Relaxed structures from a DFT study of one Ti atom on free-standing graphene with a Stone-Wales defect

They can include metastable forms and reference structures, such as a clean host or a free molecule. Learned potentials proposed many of the starting structures, and made any amorphous part.

A slab (C72Ti, net moment 2 μB), relaxed in r2SCAN+rVV10:
73
Lattice="14.7285 0 0 -7.3642 12.7552 0 0 0 14" pbc="T T F"
C 0.348 0.606 6.059
C 7.009 12.142 6.072
C 11.76 1.712 6.529
C -4.4 11.042 6.529
C 11.755 0.275 6.585
C 1.744 0.565 6.62
C -0.385 1.794 6.62
C 10.506 2.437 6.644
C 13.001 2.436 6.571
C -5.641 10.319 6.584
C -3.144 10.318 6.644
C 7.746 10.961 6.642
C 5.617 12.19 6.642
C -4.393 12.479 6.571
C 9.256 1.749 6.724
C 10.477 3.864 6.722
C -3.116 8.892 6.724
C -1.895 11.006 6.722
C 9.243 0.334 6.765
C 4.233 0.385 6.772
C 6.742 0.356 6.814
C 8.015 2.464 6.845
C -1.785 3.859 6.772
C 9.237 4.582 6.847
C 11.696 4.583 6.758
C -3.065 6.018 6.814
C 10.426 6.738 6.819
C -4.334 8.173 6.765
C -1.875 8.174 6.845
C 9.147 8.896 6.788
C -0.653 10.292 6.848
C -1.881 12.422 6.757
C 0.62 12.399 6.819
C 3.129 12.371 6.789
C 6.774 1.771 6.89
C 8.007 3.88 6.934
C 9.217 6.002 6.898
C -1.856 6.754 6.891
C -0.646 8.876 6.934
C 0.587 10.985 6.898
C 4.309 1.795 7.03
C 5.547 2.48 7.049
C -0.602 4.63 7.03
C -0.627 6.045 7.05
C 1.897 1.886 7.123
C 0.682 2.587 7.123
C 6.78 4.589 7.13
C 7.99 6.711 7.064
C 7.964 8.126 7.052
C 0.582 8.167 7.13
C 1.815 10.276 7.065
C 3.053 10.962 7.052
C 5.549 3.892 7.208
C 6.768 6.003 7.218
C 0.594 6.753 7.208
C 1.813 8.864 7.218
C 6.68 10.17 7.155
C 5.465 10.872 7.155
C 3.123 2.53 7.258
C 0.627 3.97 7.258
C 6.736 8.786 7.287
C 4.239 10.228 7.287
C 3.095 3.931 7.4
C 1.854 4.647 7.4
C 4.324 4.612 7.367
C 4.301 6.02 7.421
C 1.83 6.052 7.367
C 3.061 6.736 7.421
C 5.532 6.704 7.38
C 3.038 8.144 7.38
C 5.508 8.109 7.425
C 4.266 8.826 7.425
Ti 0.005 0.011 7.941

A slab (C72Ti), relaxed in r2SCAN+rVV10:
73
Lattice="14.7285 0 0 -7.3642 12.7552 0 0 0 14" pbc="T T F"
C 6.603 10.054 5.983
C 5.39 10.768 6.03
C 6.681 8.701 6.149
C 7.708 10.926 6.093
C 4.177 10.142 6.191
C 5.59 12.135 6.221
C 5.457 8.036 6.337
C 7.954 8.078 6.32
C 4.219 8.751 6.348
C -5.675 10.333 6.326
C 7.057 12.213 6.263
C 11.802 0.248 6.425
C 9.131 8.862 6.383
C 3.021 10.932 6.376
C 3.13 12.35 6.439
C 7.992 6.676 6.512
C 9.259 0.321 6.6
C 11.818 1.688 6.631
C 9.232 5.984 6.614
C 5.515 6.676 6.641
C 10.429 6.732 6.639
C -4.354 8.17 6.566
C 1.785 10.265 6.554
C 0.569 10.992 6.649
C -4.444 11.083 6.582
C 0.338 0.594 6.671
C 9.291 1.734 6.68
C 10.557 2.412 6.677
C 10.513 3.846 6.727
C 9.268 4.561 6.702
C 6.767 5.982 6.659
C 3.014 8.118 6.654
C -3.143 8.912 6.669
C 1.792 8.856 6.685
C -3.175 10.341 6.678
C -0.682 10.309 6.723
C -1.924 11.027 6.739
C 0.622 12.403 6.668
C 6.752 0.365 6.803
C 13.054 2.422 6.837
C 8.052 2.452 6.793
C 8.038 3.866 6.781
C 6.799 4.584 6.844
C 11.719 4.583 6.814
C -3.062 6.022 6.788
C -1.904 8.197 6.791
C -0.673 8.896 6.794
C -1.886 12.447 6.825
C -4.419 12.523 6.796
C 1.765 0.658 6.894
C 6.801 1.773 6.886
C 4.306 6.034 6.942
C 3.063 6.75 6.945
C -1.869 6.773 6.879
C 0.565 8.183 6.859
C 4.251 0.42 6.958
C -0.346 1.853 6.969
C -1.764 3.874 6.955
C 5.584 2.495 7.064
C 5.577 3.911 7.057
C -0.637 6.083 7.063
C 0.592 6.787 7.062
C 4.343 1.821 7.155
C -0.598 4.671 7.159
C 4.353 4.653 7.174
C 1.843 6.101 7.177
C 1.947 1.99 7.314
C 0.721 2.679 7.325
C 3.165 2.6 7.368
C 3.134 4.006 7.39
C 0.654 4.051 7.377
C 1.889 4.721 7.39
Ti -6.226 11.675 8.017

A slab (C72Ti), relaxed in r2SCAN+rVV10:
73
Lattice="14.7285 0 0 -7.3642 12.7552 0 0 0 14" pbc="T T F"
C 6.66 10.101 5.999
C 5.416 10.82 5.999
C 6.709 8.723 6.296
C 4.197 10.173 6.296
C 5.478 8.05 6.477
C 4.231 8.77 6.477
C 7.963 8.1 6.586
C 3.032 10.947 6.586
C 7.693 10.914 6.561
C 5.603 12.121 6.561
C 9.146 8.892 6.724
C 3.125 12.368 6.724
C 11.78 0.255 6.791
C 5.525 6.687 6.8
C 7.997 6.696 6.769
C 3.027 8.13 6.8
C -5.671 10.33 6.791
C 1.798 10.274 6.769
C 9.248 0.329 6.894
C 6.771 5.992 6.853
C 9.235 5.993 6.907
C 10.436 6.735 6.947
C -4.341 8.175 6.894
C 1.801 8.861 6.853
C 0.571 10.995 6.908
C 7.016 12.155 6.88
C 0.613 12.407 6.947
C 9.284 1.738 6.992
C 11.813 1.676 7.034
C 10.548 2.414 7.03
C 8.034 3.874 7.035
C 6.797 4.59 7.042
C 9.266 4.571 6.995
C 0.575 8.183 7.042
C -3.139 8.91 6.992
C -0.664 8.896 7.035
C -3.186 10.343 7.03
C -0.676 10.312 6.995
C -4.457 11.069 7.034
C 6.739 0.364 7.088
C 6.792 1.776 7.142
C 8.04 2.458 7.066
C 10.511 3.849 7.06
C 11.721 4.577 7.139
C -3.057 6.02 7.087
C 4.309 6.037 7.067
C -1.86 6.771 7.142
C 3.072 6.751 7.067
C -1.893 8.193 7.066
C -1.924 11.028 7.06
C -1.899 12.44 7.139
C 5.571 3.914 7.224
C 0.602 6.782 7.224
C 4.221 0.405 7.291
C 13.051 2.405 7.263
C 5.57 2.498 7.28
C -1.762 3.859 7.291
C 4.35 4.654 7.299
C -0.624 6.074 7.28
C 1.854 6.095 7.299
C -4.445 12.506 7.263
C 0.3 0.521 7.35
C 4.333 1.823 7.413
C -0.59 4.666 7.413
C 1.739 0.597 7.458
C -0.354 1.805 7.457
C 3.135 4.003 7.528
C 1.897 4.717 7.528
C 3.164 2.598 7.598
C 0.666 4.04 7.598
C 1.947 1.967 7.677
C 0.728 2.67 7.677
Ti 5.953 10.313 8.001

A slab (C72Ti), relaxed in r2SCAN+rVV10:
73
Lattice="14.7285 0 0 -7.3642 12.7552 0 0 0 14" pbc="T T F"
C 5.407 10.761 5.94
C 6.632 10.066 5.984
C 6.695 8.697 6.091
C 4.192 10.148 6.054
C 5.609 12.148 6.114
C 5.465 8.032 6.198
C 4.225 8.748 6.188
C 3.015 10.935 6.246
C 7.709 10.915 6.236
C 11.784 0.257 6.337
C 7.954 8.088 6.297
C 7.043 12.22 6.322
C 9.126 8.891 6.41
C -5.692 10.349 6.434
C 1.78 10.264 6.419
C 3.107 12.344 6.357
C 9.249 0.318 6.54
C 6.768 5.981 6.549
C 5.516 6.668 6.488
C 7.994 6.682 6.456
C 3.016 8.114 6.478
C 1.79 8.853 6.529
C 9.286 1.738 6.645
C 11.816 1.696 6.601
C 9.23 5.993 6.587
C 10.425 6.744 6.631
C -4.357 8.184 6.573
C 0.562 10.991 6.555
C 0.612 12.401 6.602
C 10.538 2.425 6.671
C 8.046 2.454 6.741
C 8.036 3.869 6.719
C 10.507 3.853 6.72
C 6.798 4.584 6.744
C 9.264 4.569 6.669
C -1.907 8.203 6.748
C 0.566 8.182 6.735
C -3.15 8.918 6.658
C -0.675 8.898 6.711
C -0.689 10.311 6.65
C -3.195 10.353 6.673
C -1.93 11.031 6.708
C -4.454 11.082 6.653
C 6.742 0.362 6.759
C 0.336 0.585 6.758
C 6.795 1.772 6.832
C 13.048 2.436 6.833
C 11.717 4.594 6.815
C -3.066 6.033 6.777
C 4.306 6.026 6.775
C 3.065 6.744 6.773
C -1.87 6.78 6.844
C -1.896 12.444 6.801
C -4.435 12.518 6.872
C 4.234 0.413 6.957
C 1.773 0.627 7.031
C -0.321 1.857 6.964
C 5.582 2.496 6.998
C -1.768 3.896 6.966
C 5.575 3.911 6.951
C 4.355 4.652 7.043
C -0.634 6.088 7.005
C 1.85 6.099 7.043
C 0.596 6.788 6.952
C 4.342 1.825 7.129
C -0.597 4.679 7.132
C 3.181 2.604 7.348
C 0.748 2.69 7.35
C 3.143 4.008 7.302
C 0.669 4.053 7.344
C 1.902 4.728 7.303
C 1.959 1.972 7.356
Ti 13.185 0.441 8.061

A slab (C72Ti, net moment 2 μB), relaxed in r2SCAN+rVV10:
73
Lattice="14.7285 0 0 -7.3642 12.7552 0 0 0 14" pbc="T T F"
C 5.983 11.71 5.906
Ti 13.341 0.853 6.021
C 7.434 11.826 6.134
C 0.667 0.303 6.184
C 5.557 10.632 6.677
C 1.846 0.568 6.919
C 7.881 10.683 6.872
C 6.725 9.961 7.126
C -4.352 12.469 7.14
C 11.671 0.485 7.214
C -5.574 10.234 7.246
C 4.293 10.196 7.152
C -4.358 11.023 7.215
C 3.099 10.996 7.229
C 3.117 12.45 7.266
C 4.252 0.394 7.414
C -3.121 10.325 7.44
C 9.225 0.383 7.481
C 1.845 1.875 7.474
C -0.629 10.319 7.536
C 1.858 10.31 7.454
C -1.872 11.023 7.459
C 0.614 11.019 7.48
C -1.87 12.437 7.465
C 0.616 12.435 7.491
C 6.737 0.382 7.554
C 4.273 1.801 7.635
C 11.629 1.844 7.556
C -0.632 1.879 7.598
C 4.278 8.836 7.606
C 1.834 8.896 7.646
C 6.736 1.79 7.708
C 9.2 1.797 7.658
C 0.593 2.546 7.699
C 3.053 2.524 7.747
C 10.407 2.537 7.715
C 12.883 2.571 7.701
C 6.724 8.723 7.699
C -3.103 8.911 7.652
C -0.632 8.908 7.67
C 9.178 8.859 7.663
C 5.502 2.491 7.795
C 7.965 2.492 7.793
C 5.481 8.092 7.821
C -4.318 8.184 7.787
C -1.867 8.211 7.753
C 0.599 8.204 7.756
C 3.048 8.168 7.773
C 10.415 3.937 7.894
C -1.861 3.979 7.865
C 0.593 3.951 7.935
C 11.639 4.666 7.921
C -0.633 6.092 7.945
C -1.863 6.797 7.896
C 0.596 6.791 7.911
C 7.973 8.112 7.862
C 3.044 3.923 7.975
C 5.5 3.897 7.986
C 7.964 3.901 7.966
C 1.82 4.648 7.996
C 4.269 4.611 8.041
C 9.19 4.622 7.997
C -0.631 4.672 7.95
C 9.197 6.035 8.036
C -3.087 6.08 7.95
C 1.817 6.066 7.984
C 5.489 6.709 8.04
C 7.968 6.718 8.05
C 3.046 6.758 7.969
C 10.412 6.773 7.955
C 6.731 4.599 8.05
C 4.261 6.023 8.053
C 6.731 6.014 8.094

A slab (C72Ti), relaxed in r2SCAN+rVV10:
73
Lattice="14.7285 0 0 -7.3642 12.7552 0 0 0 14" pbc="T T F"
C 1.009 0.143 5.919
C 7.731 11.793 5.94
C 1.958 0.583 6.882
C 7.834 10.768 6.919
C -5.577 10.237 7.222
C -4.35 11.013 7.228
C -4.291 12.464 7.202
C 1.881 1.886 7.44
C 4.281 0.383 7.523
C -0.589 1.832 7.516
C 9.173 8.856 7.546
C 6.671 10.184 7.487
C -3.124 10.307 7.465
C 11.656 0.339 7.598
C 11.661 1.771 7.608
C 12.897 2.493 7.576
C 0.616 2.555 7.568
C -4.322 8.16 7.635
C -3.108 8.884 7.59
C 5.461 10.946 7.615
C -1.884 11.004 7.586
C -1.864 12.418 7.624
C 5.488 12.35 7.555
C 6.73 0.366 7.734
C 9.189 0.36 7.729
C 4.295 1.801 7.706
C 9.2 1.774 7.741
C 10.438 2.477 7.696
C -1.851 3.913 7.672
C 10.427 3.901 7.737
C 11.646 4.618 7.719
C -3.089 6.038 7.742
C 10.412 6.743 7.74
C 7.952 8.135 7.737
C -1.879 8.176 7.711
C -0.656 10.294 7.713
C 0.59 12.411 7.748
C 3.052 12.402 7.696
C 6.744 1.782 7.8
C 3.083 2.532 7.763
C 5.517 2.494 7.846
C 7.973 2.485 7.815
C 0.607 3.954 7.783
C -0.631 4.637 7.77
C 9.199 4.608 7.818
C 9.193 6.023 7.811
C -0.641 6.053 7.827
C -1.87 6.759 7.761
C 6.714 8.82 7.804
C -0.649 8.878 7.764
C 1.802 10.284 7.847
C 4.245 10.254 7.823
C 0.575 10.995 7.771
C 3.034 10.983 7.8
C 7.97 3.902 7.872
C 1.829 4.642 7.929
C 7.963 6.729 7.867
C 0.584 6.756 7.909
C 0.576 8.171 7.88
C 1.805 8.872 7.923
Ti -7.305 12.737 7.924
C 3.062 3.93 7.961
C 5.515 3.906 7.976
C 4.287 4.621 8.038
C 6.744 4.609 7.969
C 1.816 6.049 7.988
C 6.738 6.025 7.99
C 5.492 8.137 7.995
C 3.033 8.157 8.005
C 4.259 8.85 7.963
C 4.275 6.034 8.081
C 3.044 6.745 8.053
C 5.505 6.73 8.055

A slab (C72Ti, net moment 2 μB), relaxed in r2SCAN+rVV10:
73
Lattice="14.7285 0 0 -7.3642 12.7552 0 0 0 14" pbc="T T F"
Ti 13.76 0.557 5.794
C 0.953 0.22 6.103
C 7.65 11.818 6.105
C 2 0.577 6.959
C 7.865 10.734 6.961
C -0.58 1.898 7.219
C 5.43 12.308 7.222
C -5.572 10.228 7.286
C -4.342 11.01 7.3
C -4.28 12.466 7.285
C 11.632 0.324 7.464
C 11.658 1.772 7.482
C 1.904 1.886 7.46
C 12.899 2.519 7.463
C 0.63 2.56 7.493
C 6.682 10.162 7.462
C 5.462 10.928 7.496
C -3.124 10.306 7.583
C 4.287 0.382 7.66
C 10.436 2.478 7.686
C -1.853 3.925 7.708
C -3.107 8.883 7.72
C 9.177 8.85 7.661
C -1.882 11.003 7.72
C 3.038 12.396 7.709
C 9.185 0.358 7.798
C 4.296 1.795 7.847
C 9.201 1.775 7.793
C 0.609 3.937 7.832
C 10.426 3.899 7.793
C -0.629 4.633 7.841
C 11.646 4.621 7.798
C 7.958 8.136 7.848
C -4.321 8.158 7.764
C 4.259 10.258 7.834
C 3.037 10.983 7.842
C -1.863 12.417 7.763
C 6.732 0.365 7.869
C 6.745 1.78 7.937
C 3.083 2.53 7.856
C 7.976 2.484 7.92
C 9.2 4.604 7.92
C -3.088 6.038 7.865
C -0.639 6.048 7.948
C 9.195 6.023 7.938
C 10.413 6.742 7.87
C -1.869 6.756 7.895
C -1.878 8.176 7.852
C 6.714 8.819 7.858
C -0.649 8.878 7.905
C -0.656 10.293 7.851
C 1.806 10.284 7.948
C 0.578 10.994 7.895
C 0.591 12.409 7.865
C 5.519 2.491 7.993
C 7.972 3.9 7.984
C 1.828 4.633 8.033
C 7.966 6.729 7.994
C 0.585 6.752 8.043
C 0.578 8.169 8.019
C 1.808 8.872 8.044
C 4.266 8.855 8.035
C 3.063 3.927 8.065
C 5.516 3.904 8.112
C 6.746 4.608 8.097
C 1.816 6.043 8.117
C 6.741 6.025 8.113
C 5.494 8.138 8.067
C 3.038 8.16 8.118
C 4.287 4.62 8.166
C 4.277 6.033 8.206
C 3.046 6.744 8.18
C 5.507 6.732 8.167

A slab (C72Ti), relaxed in r2SCAN+rVV10:
73
Lattice="14.7285 0 0 -7.3642 12.7552 0 0 0 14" pbc="T T F"
Ti 13.202 0.441 5.957
C 3.182 2.598 6.637
C 0.67 4.047 6.642
C 1.96 1.968 6.653
C 0.75 2.685 6.661
C 3.145 4.002 6.657
C 1.904 4.723 6.656
C 4.345 1.821 6.856
C 4.36 4.649 6.898
C -0.595 4.675 6.855
C 1.853 6.097 6.899
C 4.237 0.411 7.042
C 1.776 0.626 6.994
C 5.585 2.492 6.972
C -1.764 3.893 7.035
C 5.579 3.908 7
C -0.632 6.085 6.968
C 0.598 6.786 7.001
C 6.799 1.77 7.147
C -0.316 1.856 7.064
C -1.867 6.778 7.137
C -4.431 12.516 7.142
C 6.745 0.36 7.228
C 13.052 2.434 7.181
C 8.049 2.451 7.236
C 8.039 3.867 7.248
C 6.802 4.582 7.206
C 11.72 4.592 7.179
C -3.062 6.031 7.211
C 4.311 6.026 7.15
C 3.07 6.744 7.153
C -1.904 8.2 7.232
C 0.569 8.181 7.218
C -1.892 12.442 7.192
C 0.341 0.587 7.278
C 9.289 1.735 7.344
C 10.541 2.423 7.325
C 10.51 3.85 7.27
C 9.268 4.566 7.307
C -3.146 8.915 7.332
C -0.672 8.895 7.259
C -0.686 10.309 7.328
C -3.191 10.35 7.325
C -1.927 11.029 7.283
C 9.251 0.316 7.449
C 11.819 1.694 7.406
C 6.771 5.98 7.392
C 9.233 5.99 7.386
C 5.52 6.668 7.44
C 10.428 6.742 7.352
C -4.353 8.181 7.415
C 1.794 8.851 7.415
C 0.565 10.988 7.42
C -4.45 11.08 7.356
C 0.615 12.398 7.382
C 7.996 6.679 7.501
C 3.021 8.113 7.452
C 1.784 10.261 7.542
C 9.129 8.888 7.577
C -5.688 10.347 7.569
C 3.109 12.341 7.632
C 11.786 0.254 7.668
C 5.468 8.03 7.738
C 7.956 8.085 7.669
C 4.229 8.745 7.748
C 3.018 10.931 7.723
C 7.047 12.219 7.703
C 7.713 10.912 7.77
C 6.696 8.692 7.866
C 4.194 10.142 7.906
C 5.61 12.144 7.895
C 6.633 10.059 7.997
C 5.408 10.754 8.043

A slab (C72), relaxed in r2SCAN+rVV10:
72
Lattice="14.7285 0 0 -7.3642 12.7552 0 0 0 14" pbc="T T F"
C 1.951 1.958 6.394
C 3.169 2.594 6.437
C 0.718 2.67 6.394
C 0.66 4.043 6.437
C 3.133 3.994 6.498
C 1.89 4.711 6.498
C 1.771 0.607 6.631
C -0.362 1.838 6.631
C 4.336 1.817 6.62
C -0.596 4.665 6.62
C 4.235 0.404 6.749
C 5.577 2.491 6.745
C -1.77 3.871 6.749
C 4.345 4.642 6.729
C -0.633 6.077 6.745
C 1.845 6.085 6.729
C 0.312 0.543 6.798
C 13.043 2.414 6.8
C 5.57 3.903 6.801
C 0.593 6.776 6.801
C -4.433 12.504 6.8
C 6.746 0.357 6.932
C 6.795 1.768 6.878
C 11.714 4.58 6.89
C -3.066 6.022 6.932
C -1.869 6.77 6.878
C -1.893 12.436 6.89
C 9.286 1.732 7.028
C 11.807 1.686 7.008
C 8.045 2.449 6.957
C 10.549 2.413 7.002
C 10.507 3.847 6.97
C 8.033 3.865 6.988
C 6.797 4.58 6.978
C 9.265 4.563 7.029
C 4.301 6.022 6.964
C 3.062 6.737 6.964
C -1.903 8.193 6.957
C 0.566 8.177 6.978
C -3.145 8.909 7.028
C -0.671 8.891 6.988
C -3.187 10.343 7.002
C -0.683 10.307 7.029
C -1.925 11.024 6.97
C -4.446 11.07 7.008
C 9.254 0.321 7.108
C 9.23 5.985 7.106
C 10.428 6.734 7.062
C -4.351 8.176 7.108
C 0.566 10.988 7.106
C 0.616 12.399 7.062
C 11.795 0.253 7.214
C 6.769 5.981 7.151
C 5.517 6.673 7.208
C 7.994 6.679 7.226
C 3.018 8.115 7.208
C 1.793 8.853 7.151
C -5.681 10.342 7.214
C 1.785 10.264 7.226
C 7.051 12.215 7.234
C 9.132 8.885 7.251
C 3.126 12.352 7.251
C 7.957 8.09 7.362
C 3.025 10.938 7.362
C 7.724 10.917 7.389
C 5.59 12.149 7.389
C 5.47 8.044 7.453
C 6.7 8.711 7.539
C 4.229 8.76 7.453
C 4.191 10.159 7.539
C 6.642 10.082 7.606
C 5.408 10.794 7.606
